Relaxed structures from a DFT study of atomic Cl adsorbed on 4H-SiC(0001), with one OH on each top Si atom

They can include metastable forms and reference structures, such as a clean host or a free molecule. Learned potentials proposed many of the starting structures, and made any amorphous part.

A slab (C48ClH24O12Si48, net moment 1 μB), relaxed in r2SCAN+rVV10 with the first 36 atoms held:
133
Lattice="10.6518 0 0 -5.3259 9.2248 0 0 0 28" pbc="T T F"
H 0 0 5
H 5.326 0 5
H 2.663 1.538 5
H 7.989 1.538 5
H 0 3.075 5
H 5.326 3.075 5
H -2.663 4.613 5
H 2.663 4.613 5
H 0 6.15 5
H 5.326 6.15 5
H -2.663 7.688 5
H 2.663 7.688 5
C 0 0 6.098
C 5.326 0 6.098
C 2.663 1.537 6.098
C 7.989 1.537 6.098
C 0 3.075 6.098
C 5.326 3.075 6.098
C -2.663 4.612 6.098
C 2.663 4.612 6.098
C 0 6.15 6.098
C 5.326 6.15 6.098
C -2.663 7.687 6.098
C 2.663 7.687 6.098
Si 3.551 0 6.729
Si 8.877 0 6.729
Si 0.888 1.537 6.729
Si 6.213 1.537 6.729
Si -1.775 3.075 6.729
Si 3.551 3.075 6.729
Si 0.888 4.612 6.729
Si 6.213 4.612 6.729
Si -1.775 6.15 6.729
Si 3.551 6.15 6.729
Si -4.438 7.687 6.729
Si 0.888 7.687 6.729
C 3.549 0.001 8.614
C 8.874 0 8.616
C 0.884 1.538 8.618
C 6.213 1.536 8.615
C 3.549 3.076 8.613
C 8.875 3.076 8.617
C 0.885 4.611 8.617
C 6.214 4.612 8.617
C -1.777 6.15 8.617
C 3.549 6.151 8.614
C -4.44 7.689 8.615
C 0.885 7.684 8.617
Si 10.648 0 9.25
Si 2.66 1.539 9.245
Si 5.324 3.074 9.245
Si 2.661 4.614 9.246
Si 5.324 6.151 9.246
Si -2.665 7.689 9.246
Si 2.66 7.688 9.249
Si -0.002 9.223 9.247
Si 7.987 1.538 9.25
Si -0.005 3.076 9.255
Si -2.662 4.613 9.253
Si -0.004 6.146 9.254
C 2.662 1.541 11.122
C 7.99 1.54 11.131
C -0.002 3.075 11.141
C 5.326 3.071 11.122
C -2.659 4.614 11.137
C 2.665 4.617 11.122
C -0.003 6.143 11.137
C 5.327 6.15 11.123
C -2.662 7.693 11.125
C 2.663 7.69 11.129
C 0.001 9.221 11.125
C 5.323 9.223 11.131
Si 1.771 0.005 11.769
Si 7.097 0.004 11.775
Si 4.434 1.532 11.764
Si 9.761 1.535 11.785
Si 1.776 3.081 11.77
Si 7.096 3.078 11.773
Si -0.891 4.609 11.806
Si 4.438 4.61 11.764
Si -3.552 6.155 11.769
Si 1.772 6.151 11.775
Si -0.891 7.683 11.773
Si 4.434 7.683 11.774
C 4.444 1.524 13.642
C 1.791 3.089 13.643
C 4.456 4.607 13.637
C -3.539 6.166 13.643
C 1.781 0.015 13.65
C 7.108 0.009 13.659
C -0.879 1.53 13.671
C 7.103 3.083 13.65
C -0.883 4.604 13.715
C 1.783 6.154 13.65
C -0.88 7.678 13.65
C 4.444 7.678 13.661
Si 2.688 1.557 14.281
Si 8.009 1.556 14.302
Si 0.041 3.062 14.331
Si 5.343 3.061 14.282
Si -2.663 4.627 14.32
Si 2.695 4.619 14.293
Si 5.353 6.143 14.286
Si 0.028 6.152 14.334
Si -2.638 7.705 14.286
Si 2.681 7.69 14.288
Si -5.301 9.214 14.295
Si 0.019 9.213 14.289
O 2.778 1.624 15.915
O 8.089 1.596 15.925
O 0.259 2.936 15.919
O 5.399 2.976 15.915
O 2.731 4.572 15.919
O 7.757 4.708 15.911
O 5.335 6.123 15.921
O 0.122 6.302 15.93
O 2.798 7.7 15.919
O -2.547 7.797 15.916
O -5.16 9.132 15.922
O 0.084 9.185 15.921
H 2.001 2.052 16.321
H 4.596 2.607 16.317
H 3.324 5.205 16.348
H 6.069 5.601 16.298
H -3.336 8.159 16.349
H -0.66 8.734 16.349
H 7.306 1.916 16.395
H 1.954 7.73 16.393
H 4.686 8.933 16.419
H -0.219 3.399 16.672
H -2.231 4.608 16.67
H -0.225 5.705 16.654
Cl -0.951 4.525 18.033

A slab (C48ClH24O12Si48, net moment 1 μB), relaxed in r2SCAN+rVV10 with the first 36 atoms held:
133
Lattice="10.6518 0 0 -5.3259 9.2248 0 0 0 28" pbc="T T F"
H 0 0 5
H 5.326 0 5
H 2.663 1.538 5
H 7.989 1.538 5
H 0 3.075 5
H 5.326 3.075 5
H -2.663 4.613 5
H 2.663 4.613 5
H 0 6.15 5
H 5.326 6.15 5
H -2.663 7.688 5
H 2.663 7.688 5
C 0 0 6.098
C 5.326 0 6.098
C 2.663 1.537 6.098
C 7.989 1.537 6.098
C 0 3.075 6.098
C 5.326 3.075 6.098
C -2.663 4.612 6.098
C 2.663 4.612 6.098
C 0 6.15 6.098
C 5.326 6.15 6.098
C -2.663 7.687 6.098
C 2.663 7.687 6.098
Si 3.551 0 6.729
Si 8.877 0 6.729
Si 0.888 1.537 6.729
Si 6.213 1.537 6.729
Si -1.775 3.075 6.729
Si 3.551 3.075 6.729
Si 0.888 4.612 6.729
Si 6.213 4.612 6.729
Si -1.775 6.15 6.729
Si 3.551 6.15 6.729
Si -4.438 7.687 6.729
Si 0.888 7.687 6.729
C 3.549 0.001 8.616
C 8.875 0.001 8.614
C 0.887 1.537 8.616
C 6.211 1.536 8.616
C -1.777 3.076 8.614
C 3.549 3.076 8.616
C 0.886 4.613 8.616
C 6.212 4.611 8.616
C -1.776 6.151 8.615
C 3.55 6.151 8.614
C 0.886 7.687 8.616
C 6.213 7.686 8.616
Si 2.662 1.539 9.25
Si 7.987 1.539 9.247
Si -0.002 3.074 9.247
Si 2.661 4.614 9.248
Si 7.987 4.614 9.248
Si -0.003 6.15 9.25
Si 5.324 6.148 9.248
Si -2.664 7.688 9.249
Si 2.661 7.688 9.247
Si 5.324 9.223 9.247
Si 5.323 -0.001 9.251
Si 5.323 3.073 9.25
C 2.664 1.542 11.131
C 7.989 1.542 11.125
C -0.001 3.073 11.126
C 5.325 3.07 11.131
C -2.663 4.617 11.127
C 2.664 4.618 11.129
C -0.001 6.149 11.131
C 5.326 6.145 11.128
C -2.661 7.691 11.13
C 2.663 7.691 11.125
C -0.001 9.222 11.132
C 5.326 9.221 11.125
Si 1.773 0.004 11.768
Si 7.101 0.005 11.767
Si 4.438 1.533 11.779
Si 9.762 1.533 11.766
Si 1.772 3.083 11.768
Si 7.099 3.081 11.77
Si -0.89 4.609 11.77
Si 4.437 4.606 11.773
Si -3.553 6.156 11.77
Si 1.774 6.156 11.77
Si -0.889 7.685 11.779
Si 4.436 7.681 11.767
C 1.778 0.014 13.649
C 7.11 0.015 13.644
C -0.881 1.525 13.649
C 4.441 1.526 13.672
C 1.777 3.097 13.652
C 7.106 3.09 13.652
C -0.883 4.603 13.656
C 4.444 4.597 13.66
C -3.546 6.166 13.653
C 1.782 6.167 13.655
C -0.881 7.68 13.67
C 4.445 7.673 13.651
Si 2.667 1.554 14.268
Si 8.006 1.556 14.27
Si 0.013 3.061 14.273
Si 5.343 3.059 14.295
Si -2.649 4.631 14.275
Si 2.679 4.632 14.277
Si 0.017 6.138 14.28
Si 5.341 6.133 14.275
Si -2.651 7.707 14.286
Si 2.68 7.709 14.271
Si -5.312 9.209 14.27
Si 0.023 9.218 14.296
O 2.74 1.616 15.899
O 8.145 1.635 15.908
O 0.124 2.99 15.913
O 5.526 3.031 15.921
O -2.532 4.704 15.913
O 2.791 4.705 15.916
O 0.158 6.067 15.916
O 5.439 6.069 15.916
O -2.564 7.75 15.917
O 2.79 7.786 15.911
O -5.212 9.142 15.911
O 0.261 9.182 15.908
H -0.681 2.666 16.346
H 4.646 5.712 16.344
H 1.992 8.148 16.332
H 4.639 8.8 16.339
H 7.339 1.941 16.353
H 1.965 1.965 16.361
H 1.992 5.033 16.357
H 7.313 5.009 16.355
H -0.662 5.865 16.388
H -3.331 8.129 16.368
H 4.845 2.678 16.522
H 4.922 0.187 16.588
Cl 4.256 1.35 18.331

A slab (C48H24O12Si48), relaxed in r2SCAN+rVV10 with the first 36 atoms held:
132
Lattice="10.6518 0 0 -5.3259 9.2248 0 0 0 28" pbc="T T F"
H 0 0 5
H 5.326 0 5
H 2.663 1.538 5
H 7.989 1.538 5
H 0 3.075 5
H 5.326 3.075 5
H -2.663 4.613 5
H 2.663 4.613 5
H 0 6.15 5
H 5.326 6.15 5
H -2.663 7.688 5
H 2.663 7.688 5
C 0 0 6.098
C 5.326 0 6.098
C 2.663 1.537 6.098
C 7.989 1.537 6.098
C 0 3.075 6.098
C 5.326 3.075 6.098
C -2.663 4.612 6.098
C 2.663 4.612 6.098
C 0 6.15 6.098
C 5.326 6.15 6.098
C -2.663 7.687 6.098
C 2.663 7.687 6.098
Si 3.551 0 6.729
Si 8.877 0 6.729
Si 0.888 1.537 6.729
Si 6.213 1.537 6.729
Si -1.775 3.075 6.729
Si 3.551 3.075 6.729
Si 0.888 4.612 6.729
Si 6.213 4.612 6.729
Si -1.775 6.15 6.729
Si 3.551 6.15 6.729
Si -4.438 7.687 6.729
Si 0.888 7.687 6.729
C 3.551 0 8.616
C 8.877 0.001 8.617
C 0.888 1.536 8.617
C 6.213 1.537 8.617
C -1.776 3.076 8.616
C 3.55 3.076 8.617
C 0.888 4.612 8.617
C 6.213 4.612 8.617
C -1.775 6.151 8.617
C 3.552 6.151 8.617
C -4.438 7.687 8.618
C 0.889 7.687 8.617
Si 2.663 1.537 9.246
Si 7.989 1.539 9.244
Si 0 3.073 9.244
Si 5.325 3.075 9.245
Si -2.663 4.614 9.246
Si 2.664 4.614 9.246
Si 0 6.149 9.246
Si 5.327 6.149 9.249
Si -2.664 7.689 9.248
Si 2.664 7.688 9.247
Si -5.326 9.224 9.248
Si 0 9.223 9.245
C 2.663 1.539 11.128
C 7.988 1.541 11.127
C 0 3.07 11.126
C 5.323 3.074 11.128
C -2.662 4.615 11.128
C 2.663 4.617 11.128
C 0 6.147 11.128
C 5.328 6.147 11.134
C -2.664 7.691 11.132
C 2.664 7.69 11.131
C 0 9.222 11.127
C 5.325 9.222 11.133
Si 1.774 0.005 11.77
Si 7.101 0.004 11.759
Si 4.438 1.533 11.761
Si 9.763 1.534 11.763
Si 1.776 3.079 11.759
Si 7.098 3.08 11.758
Si -0.885 4.607 11.762
Si 4.437 4.611 11.769
Si -3.547 6.152 11.77
Si 1.775 6.154 11.766
Si -0.888 7.683 11.762
Si 4.439 7.682 11.769
C 1.778 3.085 13.642
C 7.098 3.084 13.648
C 1.776 0.012 13.667
C 7.104 0.011 13.651
C 4.442 1.524 13.653
C 9.762 1.526 13.658
C -0.881 4.597 13.652
C 4.438 4.604 13.662
C -3.541 6.157 13.664
C 1.777 6.162 13.657
C -0.883 7.676 13.654
C 4.442 7.675 13.662
Si 7.989 1.55 14.249
Si 2.672 1.557 14.263
Si 0.012 3.056 14.26
Si 5.328 3.067 14.259
Si -2.657 4.617 14.263
Si 2.664 4.624 14.276
Si 0.008 6.133 14.261
Si 5.33 6.14 14.284
Si -2.65 7.698 14.269
Si 2.671 7.698 14.27
Si 0.01 9.211 14.254
Si 5.329 9.208 14.273
O 2.794 1.645 15.91
O 8.057 1.643 15.912
O 0.096 2.958 15.914
O 5.39 3.053 15.916
O -2.635 4.65 15.915
O 2.693 4.623 15.916
O 0.108 6.071 15.911
O 5.334 6.208 15.922
O -2.496 7.752 15.912
O 2.739 7.78 15.916
O -5.27 9.161 15.925
O 0.134 9.171 15.908
H 7.192 1.548 16.337
H 2.032 2.083 16.32
H -0.502 2.301 16.297
H 4.562 2.723 16.304
H 8.03 3.768 16.311
H 1.947 5.085 16.324
H -0.709 5.78 16.341
H 1.906 8.072 16.315
H 4.639 8.669 16.311
H -0.679 8.869 16.343
H 5.386 5.355 16.369
H -3.328 7.899 16.384
